Relaxed structures from a DFT study of Ni on Ta's site at the stacking fault on (0001) in TaSi2 (P6222)

They can include metastable forms and reference structures, such as a clean host or a free molecule. Learned potentials proposed many of the starting structures, and made any amorphous part.

A guest at one site (NiSi96Ta47), relaxed in r2SCAN:
144
Lattice="9.5525 0 0 -4.7762 8.2727 0 -1.1941 2.0682 26.3505" pbc="T T T"
Si 1.138 0.659 1.039
Si 5.914 0.659 1.038
Ta -1.19 2.072 1.039
Ta 3.586 2.072 1.037
Si 1.257 3.484 1.038
Si 6.033 3.485 1.038
Si -1.25 4.795 1.038
Si 3.527 4.795 1.039
Ta -3.579 6.209 1.038
Ta 1.198 6.208 1.039
Si -1.131 7.622 1.038
Si 3.646 7.62 1.038
Si 0.006 1.317 3.227
Si 4.781 1.317 3.226
Si 2.395 2.831 3.227
Si 7.17 2.832 3.226
Ta 0.005 4.143 3.224
Ta 4.782 4.142 3.226
Si -2.383 5.454 3.226
Si 2.393 5.453 3.228
Si 0.006 6.968 3.226
Si 4.782 6.967 3.227
Ta -2.383 8.277 3.226
Ta 2.394 8.28 3.226
Si 3.648 0.662 5.415
Si 8.423 0.663 5.415
Ta 1.201 2.077 5.413
Ta 5.977 2.076 5.411
Si -1.246 3.489 5.415
Si 3.528 3.491 5.415
Si 1.259 4.795 5.415
Si 6.035 4.798 5.415
Ta -1.188 6.212 5.412
Ta 3.587 6.212 5.413
Si -3.635 7.626 5.415
Si 1.14 7.626 5.414
Si 1.145 0.67 7.603
Si 5.915 0.67 7.604
Ta -1.187 2.077 7.604
Ta 3.589 2.077 7.601
Si 1.261 3.481 7.616
Si 6.037 3.487 7.603
Si -1.24 4.802 7.607
Si 3.532 4.807 7.609
Ta -3.572 6.211 7.602
Ta 1.2 6.214 7.6
Si -1.127 7.622 7.605
Si 3.646 7.621 7.603
Si 0.008 1.296 9.787
Si 4.781 1.308 9.787
Si 2.409 2.86 9.801
Si 7.173 2.855 9.785
Ta 4.788 4.139 9.801
Ta 0.019 4.153 9.821
Si -2.375 5.439 9.785
Si 2.394 5.435 9.785
Si 0.01 6.987 9.788
Si 4.786 7.003 9.784
Ta -2.379 8.29 9.806
Ta 2.389 8.282 9.8
Ta 1.193 2.07 11.939
Ta 5.96 2.105 11.94
Ta -1.164 6.183 11.942
Ta 3.622 6.224 11.916
Si -1.195 3.359 11.989
Si 5.987 4.939 11.978
Si 1.202 7.439 11.994
Si -3.561 7.487 11.993
Si -1.181 9.111 11.995
Si 3.581 9.069 11.988
Si 3.509 3.473 12.081
Si 1.302 4.837 12.086
Si 2.38 1.317 14.221
Si 7.138 1.332 14.222
Si -0.116 2.7 14.234
Si 4.781 2.747 14.225
Ta 7.147 4.129 14.199
Si -0.001 5.476 14.221
Si 4.795 5.523 14.211
Si -2.386 6.904 14.22
Si 2.423 6.952 14.22
Ta -4.772 8.277 14.201
Ta 0.004 8.26 14.2
Ni 1.93 3.748 14.278
Si 3.492 3.456 16.345
Si -1.221 3.376 16.449
Si 1.27 4.831 16.372
Si 5.992 4.899 16.448
Si -3.592 7.502 16.436
Si 1.174 7.484 16.438
Si -1.173 9.05 16.437
Si 3.587 9.033 16.441
Ta 1.182 2.046 16.497
Ta 5.953 2.087 16.488
Ta -1.178 6.185 16.483
Ta 3.595 6.208 16.496
Si 2.465 2.733 18.624
Si 7.227 2.719 18.643
Ta 0.004 4.137 18.623
Ta 4.78 4.128 18.628
Si -2.449 5.548 18.637
Si 2.322 5.538 18.636
Si 0.071 6.853 18.638
Si 4.84 6.857 18.641
Ta -2.391 8.275 18.63
Ta 2.383 8.268 18.636
Si -4.847 9.682 18.643
Si -0.076 9.689 18.637
Si -0.054 2.723 20.817
Si 4.719 2.722 20.821
Ta 2.387 4.133 20.834
Ta 7.163 4.135 20.825
Si 0.057 5.546 20.819
Si 4.828 5.545 20.817
Si 2.333 6.848 20.817
Si -2.443 6.857 20.821
Ta -4.776 8.271 20.825
Ta 0 8.272 20.823
Si -2.334 9.692 20.814
Si 2.441 9.685 20.824
Ta 1.195 2.07 23.012
Ta 5.971 2.069 23.015
Si -1.193 3.379 23.011
Si 3.584 3.377 23.014
Si 1.194 4.898 23.014
Si 5.971 4.897 23.011
Ta -1.192 6.207 23.015
Ta 3.584 6.205 23.013
Si -3.579 7.515 23.012
Si 1.197 7.516 23.011
Si -1.194 9.033 23.01
Si 3.582 9.032 23.012
Si 2.448 2.727 25.2
Si 7.225 2.727 25.201
Ta 0.001 4.139 25.202
Ta 4.778 4.139 25.201
Si -2.445 5.551 25.201
Si 2.332 5.552 25.2
Si 0.061 6.864 25.2
Si 4.836 6.864 25.2
Ta -2.386 8.275 25.201
Ta 2.39 8.276 25.201
Si -4.833 9.689 25.2
Si -0.058 9.687 25.201

A guest at one site (NiSi96Ta47), relaxed in r2SCAN:
144
Lattice="9.5525 0 0 -4.7762 8.2727 0 -1.1941 2.0682 26.3505" pbc="T T T"
Si 1.137 0.656 1.042
Si 5.912 0.656 1.041
Ta -1.194 2.068 1.041
Ta 3.583 2.069 1.041
Si 1.253 3.48 1.043
Si 6.029 3.481 1.041
Si -1.252 4.792 1.043
Si 3.524 4.792 1.041
Ta -3.582 6.205 1.041
Ta 1.194 6.205 1.042
Si -1.135 7.618 1.043
Si 3.642 7.617 1.041
Si 0 1.308 3.229
Si 4.775 1.309 3.231
Si 2.389 2.825 3.229
Si 7.166 2.826 3.23
Ta -0.001 4.136 3.234
Ta 4.776 4.135 3.23
Si -2.391 5.447 3.232
Si 2.387 5.447 3.232
Si 0.001 6.963 3.232
Si 4.778 6.96 3.232
Ta -2.387 8.272 3.234
Ta 2.389 8.273 3.23
Si 3.64 0.659 5.424
Si 8.416 0.655 5.419
Ta 1.193 2.069 5.411
Ta 5.97 2.068 5.415
Si -1.253 3.477 5.423
Si 3.522 3.479 5.42
Si 1.25 4.789 5.423
Si 6.025 4.792 5.42
Ta -1.194 6.204 5.419
Ta 3.582 6.203 5.424
Si -3.638 7.618 5.422
Si 1.138 7.615 5.42
Si 1.138 0.66 7.603
Si 5.92 0.651 7.601
Ta -1.189 2.064 7.617
Ta 3.579 2.073 7.618
Si 1.256 3.47 7.609
Si 6.021 3.482 7.602
Si -1.258 4.785 7.603
Si 3.514 4.784 7.609
Ta -3.582 6.206 7.613
Ta 1.191 6.199 7.615
Si -1.136 7.624 7.608
Si 3.649 7.623 7.608
Si 0.053 1.346 9.818
Si 4.792 1.283 9.775
Si 2.322 2.77 9.839
Si 7.154 2.851 9.78
Ta 4.749 4.107 9.812
Ta -0.01 4.152 9.797
Si -2.396 5.429 9.792
Si 2.387 5.409 9.796
Si 0.001 6.975 9.793
Si 4.778 6.996 9.797
Ta -2.382 8.264 9.804
Ta 2.414 8.29 9.81
Ta 5.972 2.063 11.938
Ni 0.975 2.171 11.922
Ta -1.193 6.194 11.947
Ta 3.581 6.201 11.934
Si 3.581 3.341 12.007
Si -1.217 3.37 11.971
Si 1.192 4.949 11.987
Si 5.974 4.914 11.986
Si -3.581 7.429 11.991
Si 1.188 7.483 11.983
Si -1.144 9.029 11.961
Si 3.593 9.064 11.997
Si 2.366 1.376 14.183
Si 7.162 1.351 14.233
Si 0.019 2.766 14.192
Si 4.791 2.779 14.24
Ta -2.365 4.126 14.186
Ta 2.41 4.149 14.195
Si 0.011 5.49 14.217
Si 4.785 5.496 14.218
Si -2.391 6.914 14.215
Si 2.384 6.911 14.218
Ta -0.017 8.283 14.183
Ta 4.763 8.259 14.193
Si -1.203 3.37 16.431
Si 3.558 3.38 16.434
Si 1.222 4.902 16.437
Si 6.004 4.894 16.439
Si -3.602 7.511 16.434
Si 1.167 7.518 16.437
Si -1.182 9.043 16.422
Si 3.613 9.03 16.433
Ta 1.197 2.068 16.457
Ta 5.977 2.07 16.495
Ta -1.191 6.206 16.479
Ta 3.586 6.206 16.485
Si 2.456 2.727 18.631
Si 7.243 2.726 18.639
Ta 0.005 4.137 18.632
Ta 4.781 4.135 18.631
Si -2.451 5.549 18.635
Si 2.322 5.548 18.636
Si 0.071 6.86 18.634
Si 4.85 6.862 18.635
Ta -2.386 8.273 18.63
Ta 2.39 8.275 18.631
Si -4.837 9.684 18.632
Si -0.071 9.683 18.636
Si -0.05 2.722 20.82
Si 4.724 2.723 20.821
Ta -2.385 4.137 20.825
Ta 2.391 4.137 20.824
Si 0.059 5.55 20.821
Si 4.835 5.552 20.821
Si -2.441 6.86 20.82
Si 2.336 6.858 20.821
Ta -4.773 8.274 20.824
Ta 0.002 8.273 20.825
Si -2.332 9.689 20.82
Si 2.446 9.686 20.821
Ta 1.197 2.068 23.015
Ta 5.973 2.069 23.015
Si -1.191 3.38 23.013
Si 3.584 3.379 23.013
Si 1.195 4.894 23.014
Si 5.973 4.895 23.014
Ta -1.192 6.206 23.015
Ta 3.584 6.205 23.017
Si -3.58 7.517 23.013
Si 1.196 7.515 23.014
Si -1.192 9.031 23.013
Si 3.585 9.031 23.013
Si 2.448 2.724 25.203
Si 7.226 2.726 25.202
Ta 0.001 4.137 25.204
Ta 4.778 4.136 25.203
Si -2.444 5.549 25.203
Si 2.331 5.548 25.203
Si 0.06 6.861 25.203
Si 4.837 6.862 25.203
Ta -2.386 8.273 25.203
Ta 2.39 8.274 25.202
Si -4.832 9.686 25.203
Si -0.057 9.684 25.203

A guest at one site (NiSi96Ta47), relaxed in r2SCAN:
144
Lattice="9.5525 0 0 -4.7762 8.2727 0 -1.1941 2.0682 26.3505" pbc="T T T"
Si 1.14 0.649 1.035
Si 5.939 0.745 1.011
Si 5.969 3.37 0.99
Si 1.243 3.488 1.033
Si -1.259 4.785 1.041
Si 3.522 4.79 1.038
Ta 1.192 6.234 1.029
Ta 5.955 6.169 1.025
Si -1.145 7.621 1.047
Si 3.633 7.624 1.039
Ta -1.181 2.071 1.056
Ta 3.566 2.075 1.056
Si -0.007 1.309 3.233
Si 4.769 1.314 3.23
Si 2.387 2.829 3.231
Si 7.152 2.83 3.221
Ta -0.008 4.135 3.225
Ta 4.771 4.14 3.229
Si -2.404 5.436 3.222
Si 2.375 5.456 3.221
Si 0.005 6.973 3.226
Si 4.779 6.956 3.223
Ta -2.392 8.271 3.23
Ta 2.382 8.279 3.227
Si 3.637 0.661 5.412
Si 8.412 0.654 5.412
Ta 1.191 2.069 5.411
Ta 5.966 2.069 5.417
Si -1.26 3.477 5.409
Si 3.521 3.484 5.413
Si 1.249 4.794 5.411
Si 6.024 4.79 5.415
Ta -1.2 6.204 5.402
Ta 3.577 6.205 5.41
Si -3.648 7.616 5.413
Si 1.13 7.62 5.414
Si 1.13 0.657 7.599
Si 5.905 0.659 7.6
Ta 3.576 2.069 7.602
Ta 8.354 2.069 7.601
Si 1.248 3.48 7.598
Si 6.025 3.478 7.601
Si -1.257 4.795 7.596
Si 3.516 4.796 7.598
Ta 1.188 6.205 7.602
Ta 5.966 6.205 7.603
Si -1.14 7.613 7.597
Si 3.637 7.613 7.599
Si -0.004 1.288 9.783
Si 4.773 1.288 9.783
Si 7.159 2.85 9.783
Si 2.383 2.852 9.784
Ta -0.004 4.138 9.798
Ta 4.772 4.138 9.797
Si -2.391 5.423 9.782
Si 2.385 5.425 9.783
Si -0.005 6.987 9.784
Si 4.77 6.987 9.784
Ta -2.392 8.274 9.798
Ta 2.384 8.274 9.798
Ta 1.191 2.067 11.936
Ta 5.967 2.067 11.936
Ta -1.198 6.203 11.936
Ta 3.579 6.203 11.937
Si -1.209 3.342 11.989
Si 3.568 3.343 11.988
Si 1.203 4.929 11.989
Si 5.979 4.929 11.988
Si -3.596 7.479 11.989
Si 1.18 7.479 11.988
Si -1.185 9.065 11.989
Si 3.59 9.066 11.989
Si 2.391 1.352 14.224
Si 7.163 1.353 14.224
Si -0.004 2.785 14.223
Si 4.774 2.784 14.224
Ta -2.389 4.138 14.207
Ta 2.387 4.136 14.207
Si 0.001 5.489 14.223
Si 4.778 5.489 14.223
Si -2.392 6.922 14.224
Si 2.384 6.922 14.224
Ta -4.777 8.273 14.207
Ta -0.002 8.272 14.206
Si -1.219 3.372 16.445
Si 3.556 3.371 16.442
Si 1.219 4.907 16.444
Si 5.997 4.907 16.443
Si -3.607 7.511 16.447
Si 1.166 7.509 16.446
Si -1.167 9.04 16.447
Si 3.608 9.042 16.444
Ta 1.194 2.07 16.49
Ta 5.97 2.072 16.492
Ta -1.194 6.208 16.491
Ta 3.582 6.208 16.491
Si 2.458 2.73 18.641
Si 7.234 2.73 18.642
Ta -0.001 4.139 18.637
Ta 4.777 4.138 18.631
Si -2.457 5.549 18.641
Si 2.319 5.546 18.643
Si 0.067 6.864 18.645
Si 4.841 6.862 18.643
Ta -2.389 8.278 18.646
Ta 2.389 8.273 18.637
Si -4.843 9.688 18.643
Si -0.065 9.689 18.647
Si -0.046 2.721 20.828
Si 4.714 2.728 20.829
Ta 2.386 4.139 20.828
Ta 7.161 4.138 20.826
Si 0.045 5.557 20.83
Si 4.829 5.554 20.821
Si -2.448 6.849 20.825
Si 2.333 6.855 20.821
Ta -4.774 8.275 20.825
Ta 0 8.28 20.83
Si -2.327 9.705 20.829
Si 2.445 9.694 20.818
Ta 5.978 2.05 22.999
Ta 1.22 2.099 23.032
Si -1.2 3.382 23.014
Si 5.917 4.829 23.036
Si 1.198 4.895 23.017
Ta -1.217 6.192 23.029
Ta 3.573 6.215 23.003
Si -3.587 7.52 23.009
Si 1.187 7.52 23.021
Si -1.189 9.038 23.013
Si 3.593 9.027 23.019
Si 3.652 3.478 23.065
Si 2.469 2.745 25.225
Si 7.247 2.712 25.201
Ni 5.148 3.92 25.183
Ta -0.009 4.14 25.198
Si -2.459 5.522 25.213
Si 2.295 5.571 25.203
Si 4.828 6.832 25.183
Si 0.052 6.866 25.203
Ta -2.394 8.277 25.204
Ta 2.382 8.281 25.207
Si -4.821 9.678 25.203
Si -0.041 9.709 25.192

A guest at one site (NiSi96Ta47), relaxed in r2SCAN:
144
Lattice="9.5525 0 0 -4.7762 8.2727 0 -1.1941 2.0682 26.3505" pbc="T T T"
Si 1.133 0.653 1.039
Si 5.909 0.653 1.038
Ta 3.581 2.066 1.038
Ta 8.357 2.066 1.039
Si 1.252 3.478 1.038
Si 6.028 3.479 1.039
Si -1.256 4.789 1.038
Si 3.521 4.79 1.039
Ta 1.193 6.203 1.039
Ta 5.968 6.203 1.038
Si -1.137 7.616 1.039
Si 3.64 7.614 1.039
Si -0.003 1.306 3.227
Si 4.772 1.306 3.227
Si 2.386 2.82 3.228
Si 7.161 2.821 3.227
Ta -0.004 4.132 3.225
Ta 4.773 4.131 3.226
Si -2.393 5.442 3.227
Si 2.384 5.442 3.228
Si -0.003 6.957 3.227
Si 4.772 6.956 3.227
Ta -2.392 8.266 3.227
Ta 2.385 8.268 3.226
Si 3.638 0.648 5.414
Si 8.413 0.649 5.416
Ta 1.19 2.063 5.413
Ta 5.966 2.062 5.413
Si -1.258 3.476 5.415
Si 3.518 3.479 5.416
Si 1.249 4.783 5.416
Si 6.024 4.785 5.416
Ta -1.199 6.198 5.411
Ta 3.577 6.198 5.414
Si -3.646 7.612 5.416
Si 1.13 7.611 5.416
Si 1.131 0.654 7.604
Si 5.903 0.652 7.606
Ta 3.578 2.061 7.599
Ta 8.349 2.062 7.603
Si 1.246 3.467 7.61
Si 6.017 3.471 7.608
Si -1.259 4.786 7.604
Si 3.518 4.793 7.617
Ta 1.189 6.197 7.602
Ta 5.965 6.196 7.604
Si -1.138 7.604 7.605
Si 3.632 7.603 7.604
Si -0.006 1.272 9.784
Si 4.766 1.288 9.788
Si 2.383 2.839 9.787
Si 7.153 2.834 9.787
Ta -0.009 4.137 9.803
Ta 4.761 4.122 9.821
Si -2.395 5.419 9.784
Si 2.369 5.414 9.802
Si -0.004 6.967 9.788
Si 4.772 6.98 9.788
Ta -2.388 8.265 9.801
Ta 2.38 8.257 9.805
Ta 1.158 2.046 11.917
Ta 5.942 2.086 11.943
Ta -1.181 6.166 11.94
Ta 3.586 6.203 11.939
Si -1.206 3.333 11.98
Si 5.976 4.913 11.988
Si 1.186 7.435 11.995
Si -3.577 7.475 11.989
Si -1.198 9.104 11.994
Si 3.565 9.057 11.994
Si 3.48 3.433 12.086
Si 1.271 4.8 12.081
Si 2.357 1.322 14.22
Si 7.167 1.368 14.221
Si -0.012 2.75 14.214
Si 4.783 2.795 14.224
Ta -2.365 4.143 14.2
Si 0.001 5.523 14.223
Si 4.899 5.574 14.23
Si -2.358 6.941 14.223
Si 2.401 6.955 14.223
Ta 0.001 8.284 14.202
Ta 4.776 8.268 14.202
Ni 2.855 4.526 14.261
Si 1.287 4.814 16.347
Si -1.211 3.375 16.45
Si 3.506 3.445 16.368
Si 6.001 4.897 16.449
Si -3.584 7.514 16.442
Si 1.177 7.496 16.439
Si 3.594 9.046 16.435
Si -1.171 9.065 16.438
Ta 1.184 2.066 16.499
Ta 5.959 2.089 16.484
Ta -1.172 6.186 16.488
Ta 3.598 6.225 16.496
Si 2.459 2.735 18.637
Si 7.229 2.726 18.638
Ta -0.001 4.145 18.63
Ta 4.776 4.136 18.622
Si 2.315 5.54 18.624
Si -2.447 5.555 18.643
Si 0.079 6.857 18.638
Si 4.85 6.864 18.642
Ta -2.38 8.279 18.636
Ta 2.393 8.272 18.631
Si -4.838 9.689 18.643
Si -0.067 9.694 18.639
Si -0.05 2.729 20.818
Si 4.723 2.728 20.819
Ta -2.384 4.138 20.825
Ta 2.392 4.142 20.835
Si 4.832 5.55 20.817
Si 0.061 5.552 20.822
Si -2.439 6.861 20.824
Si 2.338 6.854 20.814
Ta -4.773 8.275 20.826
Ta 0.003 8.275 20.823
Si -2.33 9.698 20.817
Si 2.445 9.689 20.822
Ta 1.195 2.069 23.013
Ta 5.97 2.069 23.016
Si -1.192 3.378 23.011
Si 3.584 3.376 23.014
Si 1.194 4.897 23.015
Si 5.972 4.895 23.012
Ta -1.192 6.206 23.016
Ta 3.584 6.204 23.013
Si -3.579 7.514 23.013
Si 1.198 7.515 23.011
Si -1.193 9.032 23.012
Si 3.581 9.032 23.012
Si 2.446 2.723 25.2
Si 7.223 2.723 25.202
Ta 0 4.136 25.202
Ta 4.777 4.136 25.202
Si -2.446 5.547 25.202
Si 2.331 5.548 25.201
Si 0.06 6.861 25.201
Si 4.835 6.859 25.201
Ta -2.388 8.271 25.202
Ta 2.388 8.273 25.202
Si -4.835 9.684 25.201
Si -0.058 9.684 25.201

A guest at one site (NiSi96Ta47), relaxed in r2SCAN:
144
Lattice="9.5525 0 0 -4.7762 8.2727 0 -1.1941 2.0682 26.3505" pbc="T T T"
Si 1.138 0.657 1.045
Si 5.912 0.657 1.044
Ta -1.193 2.069 1.044
Ta 3.584 2.07 1.043
Si 1.253 3.481 1.045
Si 6.03 3.482 1.043
Si -1.251 4.793 1.045
Si 3.524 4.793 1.044
Ta -3.581 6.205 1.044
Ta 1.195 6.206 1.044
Si -1.135 7.619 1.045
Si 3.643 7.618 1.044
Si 0.001 1.31 3.231
Si 4.777 1.311 3.233
Si 2.391 2.827 3.231
Si 7.167 2.828 3.233
Ta 0 4.137 3.237
Ta 4.777 4.137 3.232
Si -2.389 5.448 3.234
Si 2.389 5.448 3.235
Si 0.003 6.964 3.235
Si 4.779 6.962 3.235
Ta -2.386 8.273 3.236
Ta 2.39 8.274 3.232
Si 3.642 0.659 5.425
Si 8.418 0.657 5.422
Ta 1.196 2.068 5.413
Ta 5.972 2.069 5.417
Si -1.251 3.477 5.426
Si 3.524 3.481 5.422
Si 1.252 4.791 5.424
Si 6.027 4.794 5.423
Ta -1.192 6.204 5.422
Ta 3.583 6.206 5.426
Si -3.637 7.62 5.426
Si 1.141 7.617 5.422
Si 1.135 0.664 7.61
Si 5.92 0.653 7.605
Ta -1.19 2.063 7.621
Ta 3.578 2.072 7.619
Si 1.253 3.474 7.606
Si 6.02 3.484 7.604
Si -1.253 4.784 7.61
Si 3.515 4.786 7.61
Ta -3.578 6.21 7.618
Ta 1.194 6.202 7.616
Si -1.131 7.623 7.606
Si 3.65 7.625 7.612
Si 4.785 1.285 9.782
Si 0.068 1.363 9.839
Si 2.336 2.788 9.823
Si 7.147 2.853 9.779
Ta -0.005 4.144 9.807
Ta 4.752 4.117 9.813
Si -2.391 5.431 9.794
Si 2.387 5.413 9.799
Si 0.007 6.977 9.795
Si 4.778 7 9.799
Ta -2.378 8.255 9.799
Ta 2.417 8.3 9.814
Ni 1.398 1.962 11.926
Ta 5.967 2.071 11.94
Ta -1.198 6.212 11.949
Ta 3.581 6.205 11.937
Si 3.571 3.343 12
Si -1.244 3.381 11.962
Si 5.977 4.924 11.986
Si 1.193 4.978 11.993
Si -3.58 7.458 11.99
Si 1.192 7.493 11.989
Si -1.172 9.04 11.975
Si 3.586 9.065 12.01
Si 2.372 1.369 14.193
Si 7.153 1.356 14.242
Si 0.025 2.76 14.187
Si 4.781 2.784 14.236
Ta -2.367 4.125 14.185
Ta 2.405 4.151 14.197
Si 0.006 5.495 14.217
Si 4.783 5.497 14.219
Si -2.396 6.919 14.22
Si 2.382 6.912 14.222
Ta -0.02 8.283 14.189
Ta 4.757 8.26 14.198
Si -1.202 3.369 16.426
Si 3.555 3.381 16.437
Si 1.219 4.9 16.436
Si 6.002 4.893 16.439
Si -3.606 7.509 16.439
Si 1.165 7.518 16.442
Si -1.18 9.042 16.433
Si 3.61 9.031 16.436
Ta 1.196 2.07 16.46
Ta 5.97 2.069 16.498
Ta -1.192 6.207 16.482
Ta 3.584 6.206 16.488
Si 2.453 2.728 18.634
Si 7.241 2.728 18.639
Ta 0.002 4.138 18.633
Ta 4.778 4.136 18.633
Si -2.454 5.55 18.637
Si 2.319 5.549 18.638
Si 0.068 6.861 18.638
Si 4.847 6.863 18.638
Ta -2.389 8.273 18.634
Ta 2.387 8.276 18.634
Si -4.839 9.685 18.634
Si -0.073 9.685 18.641
Si -0.051 2.723 20.823
Si 4.722 2.725 20.824
Ta -2.387 4.138 20.827
Ta 2.39 4.138 20.827
Si 0.057 5.551 20.823
Si 4.833 5.553 20.824
Si -2.443 6.86 20.823
Si 2.334 6.859 20.824
Ta -4.775 8.274 20.827
Ta 0 8.274 20.827
Si -2.334 9.69 20.823
Si 2.445 9.687 20.823
Ta 1.196 2.069 23.018
Ta 5.972 2.07 23.017
Si -1.192 3.381 23.015
Si 3.583 3.38 23.016
Si 1.194 4.895 23.016
Si 5.972 4.896 23.016
Ta -1.193 6.207 23.018
Ta 3.583 6.206 23.019
Si -3.581 7.518 23.016
Si 1.196 7.516 23.016
Si -1.193 9.032 23.016
Si 3.584 9.032 23.016
Si 2.447 2.725 25.205
Si 7.225 2.727 25.205
Ta 0 4.138 25.206
Ta 4.777 4.137 25.205
Si -2.445 5.55 25.206
Si 2.33 5.549 25.205
Si 0.06 6.862 25.206
Si 4.837 6.863 25.205
Ta -2.386 8.274 25.206
Ta 2.389 8.275 25.205
Si -4.833 9.687 25.206
Si -0.057 9.685 25.205

A guest at one site (NiSi96Ta47), relaxed in r2SCAN:
144
Lattice="9.5525 0 0 -4.7762 8.2727 0 -1.1941 2.0682 26.3505" pbc="T T T"
Si 1.133 0.66 1.04
Si 5.912 0.658 1.041
Ta -1.193 2.071 1.039
Ta 3.582 2.07 1.041
Si 1.253 3.482 1.041
Si 6.032 3.484 1.038
Si -1.253 4.796 1.042
Si 3.521 4.794 1.038
Ta -3.581 6.208 1.04
Ta 1.194 6.207 1.039
Si -1.132 7.618 1.04
Si 3.643 7.62 1.041
Si -0.001 1.312 3.228
Si 4.779 1.312 3.228
Si 2.393 2.824 3.229
Si 7.163 2.83 3.225
Ta 0.001 4.14 3.232
Ta 4.777 4.139 3.218
Si 2.391 5.448 3.225
Si -2.392 5.452 3.229
Si 0.002 6.966 3.228
Si 4.775 6.966 3.228
Ta -2.388 8.276 3.223
Ta 2.389 8.275 3.227
Si 3.642 0.662 5.409
Si 8.415 0.67 5.418
Ta 1.193 2.072 5.411
Ta 5.97 2.071 5.41
Si -1.266 3.478 5.413
Si 3.526 3.483 5.411
Si 1.266 4.799 5.414
Si 6.028 4.794 5.411
Ta -1.191 6.204 5.41
Ta 3.583 6.207 5.409
Si -3.64 7.615 5.409
Si 1.138 7.608 5.418
Si 1.138 0.669 7.606
Si 5.9 0.669 7.601
Ta 3.577 2.068 7.6
Ta 8.325 2.08 7.619
Si 1.256 3.474 7.595
Si 5.934 3.499 7.63
Si -1.256 4.802 7.593
Si 3.617 4.778 7.627
Ta -3.578 6.208 7.601
Ta 1.228 6.198 7.619
Si -1.137 7.607 7.606
Si 3.652 7.608 7.601
Si -0.001 1.296 9.786
Si 4.779 1.256 9.792
Si 2.399 2.84 9.769
Si 7.149 2.843 9.799
Ta 0 4.138 9.794
Ni 4.732 4.127 9.82
Si -2.397 5.435 9.765
Si 2.404 5.431 9.796
Si -0.001 6.978 9.787
Si 4.772 7.021 9.794
Ta -2.388 8.274 9.811
Ta 2.388 8.272 9.784
Ta 1.223 2.103 11.923
Ta 5.97 2.068 11.944
Ta -1.227 6.165 11.923
Ta 3.58 6.207 11.944
Si -1.205 3.343 11.995
Si 3.638 3.413 11.971
Si 1.206 4.931 11.994
Si 5.911 4.854 11.968
Si -3.594 7.456 11.98
Si 1.18 7.489 11.981
Si -1.183 9.09 11.98
Si 3.597 9.056 11.98
Si 2.396 1.36 14.211
Si 7.171 1.374 14.217
Si 0.001 2.774 14.219
Si 4.772 2.794 14.233
Ta -2.389 4.14 14.208
Ta 2.392 4.135 14.209
Si 0 5.502 14.219
Si 4.781 5.481 14.233
Si -2.395 6.913 14.212
Si 2.384 6.903 14.218
Ta -4.774 8.269 14.194
Ta 0 8.279 14.196
Si -1.215 3.376 16.438
Si 3.562 3.372 16.446
Si 1.218 4.904 16.438
Si 5.993 4.907 16.445
Si -3.605 7.51 16.44
Si 1.17 7.514 16.439
Si -1.17 9.041 16.439
Si 3.609 9.038 16.438
Ta 1.198 2.069 16.482
Ta 5.973 2.072 16.487
Ta -1.195 6.212 16.481
Ta 3.583 6.206 16.488
Si 2.456 2.728 18.64
Si 7.235 2.73 18.639
Ta 0.001 4.139 18.635
Ta 4.777 4.139 18.639
Si 2.32 5.549 18.639
Si -2.453 5.55 18.64
Si 0.069 6.866 18.639
Si 4.846 6.866 18.64
Ta -2.387 8.276 18.636
Ta 2.389 8.276 18.633
Si -4.843 9.685 18.639
Si -0.067 9.686 18.641
Si -0.055 2.724 20.824
Si 4.72 2.724 20.825
Ta -2.388 4.14 20.828
Ta 2.389 4.139 20.827
Si 0.057 5.555 20.824
Si 4.833 5.556 20.826
Si -2.444 6.86 20.824
Si 2.334 6.861 20.824
Ta -4.775 8.276 20.827
Ta 0.001 8.276 20.828
Si -2.332 9.691 20.824
Si 2.445 9.691 20.824
Ta 1.195 2.072 23.017
Ta 5.971 2.071 23.017
Si -1.192 3.382 23.014
Si 3.584 3.382 23.014
Si 1.195 4.897 23.014
Si 5.97 4.897 23.015
Ta -1.193 6.208 23.017
Ta 3.583 6.209 23.018
Si -3.581 7.518 23.014
Si 1.196 7.519 23.015
Si -1.194 9.034 23.015
Si 3.583 9.034 23.015
Si 2.448 2.728 25.203
Si 7.224 2.727 25.202
Ta 0 4.14 25.202
Ta 4.777 4.139 25.203
Si -2.447 5.552 25.203
Si 2.331 5.552 25.203
Si 0.06 6.863 25.203
Si 4.835 6.864 25.203
Ta -2.387 8.276 25.203
Ta 2.389 8.275 25.203
Si -4.833 9.688 25.204
Si -0.057 9.689 25.203
